Relaxed structures from a DFT study of gaseous YCl3(NCMe); name: (acetonitrile)trichloroyttrium

They can include metastable forms and fragments. An ion may have rearranged or come apart. Learned potentials proposed many of the starting structures.

The neutral form of YCl3(NCMe) (2 C, 3 Cl, 3 H, 1 N and 1 Y atoms, singlet), relaxed in ωB97X-D3(BJ):
10
pbc="F F F"
Y 0.298 1.619 -1.991
Cl -1.363 0.671 -3.532
Cl 2.664 1.187 -2.483
Cl -0.252 3.745 -0.893
C -0.279 -1.516 1.864
C -0.119 -0.598 0.748
N 0.008 0.123 -0.13
H -1.342 -1.684 2.041
H 0.207 -2.462 1.622
H 0.179 -1.083 2.754

The cation of YCl3(NCMe) (2 C, 3 Cl, 3 H, 1 N and 1 Y atoms, charge +1, doublet), relaxed in ωB97X-D3(BJ):
10
pbc="F F F"
Y 0.562 1.426 -1.818
Cl -1.41 1.728 -3.38
Cl 2.792 1.184 -2.619
Cl -0.625 3.667 -1.786
C -0.302 -1.647 1.977
C -0.064 -0.732 0.877
N 0.124 -0.009 0.007
H -1.376 -1.811 2.08
H 0.2 -2.594 1.767
H 0.098 -1.212 2.895

The anion of YCl3(NCMe) (2 C, 3 Cl, 3 H, 1 N and 1 Y atoms, charge -1, doublet), relaxed in ωB97X-D3(BJ):
10
pbc="F F F"
Y 0.61 1.391 -1.647
Cl -1.032 0.756 -3.439
Cl 2.933 0.638 -2.239
Cl 0.582 3.886 -1.336
C -0.631 -1.487 1.703
C -0.352 -0.061 1.28
N 0.008 0.383 0.211
H -1.672 -1.571 2.024
H -0.441 -2.192 0.883
H -0.004 -1.742 2.561

The neutral form of YCl2(NCMe) (2 C, 2 Cl, 3 H, 1 N and 1 Y atoms, doublet), relaxed in ωB97X-D3(BJ):
9
pbc="F F F"
Y -0.381 1.749 -1.022
Cl -2.285 1.549 -2.559
Cl 0.131 3.814 0.204
C 0.29 -1.495 0.909
C 0.382 -0.344 -0.036
N 1.096 0.054 -0.935
H 0.268 -1.126 1.935
H 1.14 -2.169 0.774
H -0.642 -2.034 0.729

The cation of YCl2(NCMe) (2 C, 2 Cl, 3 H, 1 N and 1 Y atoms, charge +1, singlet), relaxed in ωB97X-D3(BJ):
9
pbc="F F F"
Y -0.081 2.337 -1.58
Cl -1.719 1.833 -3.224
Cl -0.552 4.06 -0.014
C 0.404 -1.781 1.083
C 0.372 -0.584 0.266
N 0.343 0.363 -0.381
H 0.565 -1.497 2.125
H 1.217 -2.426 0.743
H -0.549 -2.304 0.984

The anion of YCl2(NCMe) (2 C, 2 Cl, 3 H, 1 N and 1 Y atoms, charge -1, singlet), relaxed in ωB97X-D3(BJ):
9
pbc="F F F"
Y -0.184 -0.35 -0.821
Cl -2.37 -1.563 -1.111
Cl 1.71 -1.483 -2.028
C 0.347 -0.353 1.479
C -0.46 2.966 -1.721
N -0.369 1.836 -1.432
H 1.285 0.186 1.675
H 0.474 -1.37 1.875
H -0.433 0.132 2.085
